Monoclinic InBiSi2O7 from first principles

InBiSi2O7 was derived from Bi2Si2O7 (C2/m; itself a constructed crystal) by replacing 50% of the Bi by Sb in an ordered pattern, then replacing Sb by In.

Method
r2SCAN: meta-GGA DFT (VASP), gave the structure
G0W0@r2SCAN: many-body GW (VASP), at the r2SCAN geometry
PBEsol: plane-wave DFT (GPAW), relaxed for itself

Computing times, on virtual CPUs of a shared Intel Xeon server
Method | k-points | One run
r2SCAN (VASP) | 5×5×5 | not given
PBEsol (GPAW) | 5×5×5 | 3.9 min on 2 CPUs
HSE06 (VASP) | 3×3×3 | not given
B3PW91 (VASP) | 3×3×3 | not given
G0W0@r2SCAN (VASP) | 3×3×4 | not given
QSGW (VASP) | 2×2×2 | not given
G0W0+BSE (VASP) | 6×6×7 | not given
One run is the wall time to compute the 11-atom cell from scratch, at fixed geometry with those k-points, plus any analysis of its bands, orbitals and charges, which differs between methods. Semilocal runs correct the energies, forces and stresses of HSE06 (VASP) for a coarse k-mesh, and a single run's time leaves them out. The time of a method with +BSE in its name includes its semilocal bands and screening, but not the run whose gap it borrows.

The G0W0@r2SCAN gap is rough, as its basis and k-mesh aren't fully converged. Spin-orbit coupling is left out of the properties listed below, though the crystal holds Bi. Optical values are for the mean permittivity over polarisations, from direct transitions, broadened by 0.1 eV or more, and lack excitons, local fields and phonons. They have a k-mesh of their own (8×8×8), which can leave them a few per cent off. For G0W0@r2SCAN they come from the transitions of r2SCAN, all moved by the difference between the direct gaps, which can jump by a few tenths of an eV where that gap changes its k-point or its bands. The onset of absorption is not the band gap. In tests on known crystals, it was typically 23% too low in PBEsol and 8% too low in r2SCAN.

Properties
Band gap (eV): r2SCAN gives 3.77, G0W0@r2SCAN gives 5.16, PBEsol gives 3.31
Formation energy (eV/atom): r2SCAN gives −2.411, PBEsol gives −2.190
Volume per atom (Å³): r2SCAN gives 12.77, PBEsol gives 12.81
Onset of strong absorption (10 per μm), in eV: r2SCAN gives 4.69, G0W0@r2SCAN gives 6.01, PBEsol gives 4.11

In r2SCAN the gap is indirect; the valence edge is mainly O p; the conduction edge is mainly Bi p and O p. QSGW tends to overestimate gaps. The self-consistent QSGW in the program VASP gives a band gap of 6.08 eV. Excitons were added by the Bethe-Salpeter equation (G0W0+BSE, in VASP), on r2SCAN bands moved rigidly to the gap of G0W0@r2SCAN. In tests, such excitons' binding energies lay 10 to 90% above those of published calculations. The ions are held still. In a polar crystal their screening weakens the real binding, at times severalfold if it is well under 1 eV. The equation's k-mesh and limited bands can put its refractive index 5% off, or 10% near the absorption edge. Too narrow a borrowed gap puts the excitons too low by as much, and an index too high. In G0W0+BSE, the lowest direct exciton's binding energy is 0.63 eV, the lowest bright exciton's energy is 4.68 eV, the onset of strong absorption is 4.60 eV and the mean refractive index at 589 nm is 1.93. The binding energy counts from the smallest direct gap, and that exciton is bright.

Stability
At 0 K, the machine-learned potential MACE-MPA-0 finds no imaginary vibration in a supercell of 22 atoms.

Structure
{"space_group": "C2 (No. 5)", "abc_angstrom": [6.902, 8.825, 4.686], "angles": [90, 100.16, 90], "sites": [["O", "2b", 0, 0.9633, 0.5], ["O", "4c", 0.1267, 0.5083, 0.2733], ["O", "4c", 0.2138, 0.1528, 0.2273], ["O", "4c", 0.2282, 0.3506, 0.7573], ["Si", "4c", 0.2817, 0.4984, 0.5786], ["In", "2a", 0, 0.3118, 0], ["Bi", "2a", 0, 0.7045, 0]]}